Relaxed crystal structures

Rb2GeBr6 (P63mc), relaxed in r2SCAN+rVV10:
{"group": "P6_3mc", "cell": {"a": 7.312, "c": 12.128}, "sites": [["Ge", "2b", "1/3", "2/3", 0.25], ["Rb", "2b", "1/3", "2/3", 0.8755], ["Rb", "2a", 0, 0, 0.6307], ["Br", "6c", 0.1712, 0.8288, 0.3676], ["Br", "6c", 0.4932, 0.5068, 0.1317]]}

Rb2GeBr6 (P-3m1), relaxed in r2SCAN+rVV10:
{"group": "P-3m1", "cell": {"a": 7.265, "c": 6.226}, "sites": [["Ge", "1a", 0, 0, 0], ["Rb", "2d", "1/3", "2/3", 0.7624], ["Br", "6i", 0.1629, 0.8371, 0.2276]]}
